Relaxed structures: V7Fe6

Films of V7Fe6 with (10-11) faces were cut to different thicknesses. Each has the bulk's composition, and bare surfaces. The in-plane lattice was held at the bulk's, and all atoms relaxed.

V7Fe6 (R-3m), spin-polarized, relaxed in r2SCAN (doubtful):
{"group": "R-3m", "cell": {"a": 4.685, "c": 25.288}, "sites": [["Fe", "18h", 0.0059, 0.5029, 0.4109], ["V", "3a", 0, 0, 0], ["V", "6c", 0, 0, 0.1665], ["V", "6c", 0, 0, 0.3508], ["V", "6c", 0, 0, 0.4547]]}

The (10-11) surface of V7Fe6 (R-3m), 4.0 Å film, spin-polarized, relaxed in PBEsol (doubtful):
13
Lattice="4.6586 0 0 -2.3293 8.2025 0 0 0 16.6021" pbc="T T F"
Fe 2.329 2.341 6.742
V 0 3.927 6.848
V 0 1.223 7.363
V 2.329 4.549 7.719
Fe -1.175 6.776 7.652
Fe 1.175 6.776 7.652
V 2.329 0.661 8.301
Fe 1.154 2.749 8.95
Fe 3.505 2.749 8.95
V 0 4.976 8.883
V 0 0.1 9.239
V 2.329 5.598 9.754
Fe 0 7.185 9.86

The (10-11) surface of V7Fe6 (R-3m), 4.0 Å film, spin-polarized, relaxed in r2SCAN (doubtful):
13
Lattice="4.6843 0 0 -2.3421 8.5385 0 0 0 16.6021" pbc="T T F"
Fe 2.342 2.449 6.686
V 0 4.12 6.728
V 0 1.184 7.326
V 2.342 4.721 7.736
Fe -1.196 7.059 7.657
Fe 1.196 7.059 7.657
V 2.342 0.689 8.301
Fe 1.146 2.857 8.946
Fe 3.538 2.857 8.946
V 0 5.194 8.866
V 0 0.193 9.276
V 2.342 5.795 9.874
Fe 0 7.467 9.916

The (10-11) surface of V7Fe6 (R-3m), 8.0 Å film, spin-polarized, relaxed in PBEsol (doubtful):
26
Lattice="4.6586 0 0 -2.3293 8.2025 0 0 0 20.5819" pbc="T T F"
Fe 2.329 2.738 6.63
V 0 4.145 6.961
V 0 1.012 7.229
V 2.329 4.809 7.855
Fe -1.177 6.84 7.886
Fe 1.177 6.84 7.886
V 2.329 0.594 8.181
Fe 1.15 2.638 8.613
Fe 3.509 2.638 8.613
V 0 4.903 9.153
V 0 0.493 9.713
Fe 0 7.32 9.944
V 2.329 6.269 10.125
V 2.329 3.918 10.456
Fe 0 2.867 10.638
V 2.329 1.491 10.869
V 0 5.284 11.429
Fe -1.15 7.549 11.969
Fe 1.15 7.549 11.969
V 0 1.39 12.4
Fe 1.177 3.347 12.695
Fe 3.481 3.347 12.695
V 2.329 5.378 12.727
V 2.329 0.972 13.353
V 0 6.042 13.621
Fe 2.329 7.448 13.951

The (10-11) surface of V7Fe6 (R-3m), 8.0 Å film, spin-polarized, relaxed in r2SCAN (doubtful):
26
Lattice="4.6843 0 0 -2.3421 8.5385 0 0 0 20.5819" pbc="T T F"
Fe 2.342 2.677 6.578
V 0 4.329 6.82
V 0 1.061 7.041
Fe -1.183 7.07 7.741
Fe 1.183 7.07 7.741
V 2.342 4.835 7.815
V 2.342 0.672 8.174
Fe 1.143 2.754 8.673
Fe 3.542 2.754 8.673
V 0 5.07 9.103
V 0 0.515 9.62
Fe 0 7.591 9.878
V 2.342 6.479 10.055
V 2.342 4.125 10.527
Fe 0 3.013 10.704
V 2.342 1.55 10.962
V 0 5.534 11.479
Fe -1.143 7.85 11.909
Fe 1.143 7.85 11.909
V 0 1.394 12.408
Fe 1.183 3.534 12.841
Fe 3.501 3.534 12.841
V 2.342 5.769 12.767
V 2.342 1.005 13.541
V 0 6.275 13.762
Fe 2.342 7.927 14.003

The (10-11) surface of V7Fe6 (R-3m), 11.9 Å film, spin-polarized, relaxed in PBEsol (doubtful):
39
Lattice="4.6586 0 0 -2.3293 8.2025 0 0 0 24.5616" pbc="T T F"
Fe 2.329 2.675 6.62
V 0 4.355 7.044
V 0 1.077 7.222
V 2.329 4.809 7.89
Fe -1.188 6.829 7.889
Fe 1.188 6.829 7.889
V 2.329 0.587 8.151
Fe 1.156 2.665 8.598
Fe 3.503 2.665 8.598
V 0 4.917 9.239
V 0 0.482 9.654
Fe 0 7.309 9.926
V 2.329 6.263 10.166
V 2.329 3.951 10.521
Fe 0 2.914 10.606
V 2.329 1.5 10.838
V 0 5.345 11.633
Fe -1.142 7.58 11.91
Fe 1.142 7.58 11.91
V 0 1.323 12.281
Fe 1.187 3.268 12.651
Fe 3.472 3.268 12.651
V 2.329 5.504 12.928
V 2.329 1.146 13.724
V 0 6.897 14.04
Fe 2.329 7.934 13.956
V 0 4.586 14.396
Fe 2.329 3.539 14.636
V 0 2.163 14.907
V 2.329 5.931 15.323
Fe -1.174 8.183 15.963
Fe 1.174 8.183 15.963
V 2.329 2.059 16.411
Fe -1.141 4.02 16.672
Fe 1.141 4.02 16.672
V 0 6.039 16.672
V 0 1.568 17.34
V 2.329 6.494 17.517
Fe 0 8.173 17.941

The (10-11) surface of V7Fe6 (R-3m), 11.9 Å film, spin-polarized, relaxed in r2SCAN (doubtful):
39
Lattice="4.6843 0 0 -2.3421 8.5385 0 0 0 24.5616" pbc="T T F"
Fe 2.342 2.735 6.552
V 0 4.415 6.807
V 0 1.109 7.009
Fe -1.188 7.104 7.762
Fe 1.188 7.104 7.762
V 2.342 4.894 7.851
V 2.342 0.706 8.153
Fe 1.142 2.803 8.627
Fe 3.542 2.803 8.627
V 0 5.12 9.152
V 0 0.534 9.585
Fe 0 7.589 9.881
V 2.342 6.502 10.124
V 2.342 4.188 10.538
Fe 0 3.072 10.637
V 2.342 1.593 10.866
V 0 5.535 11.662
Fe -1.151 7.892 11.87
Fe 1.151 7.892 11.87
V 0 1.377 12.281
Fe 1.191 3.401 12.692
Fe 3.493 3.401 12.692
V 2.342 5.758 12.899
V 2.342 1.161 13.696
Fe 2.342 8.221 13.925
V 0 7.105 14.023
V 0 4.79 14.438
Fe 2.342 3.704 14.681
V 0 2.22 14.977
V 2.342 6.173 15.41
Fe -1.2 8.489 15.935
Fe 1.2 8.489 15.935
V 2.342 2.048 16.409
V 0 6.399 16.711
Fe 1.155 4.188 16.799
Fe 3.53 4.188 16.799
V 0 1.645 17.553
V 2.342 6.878 17.754
Fe 2.342 0.019 18.01
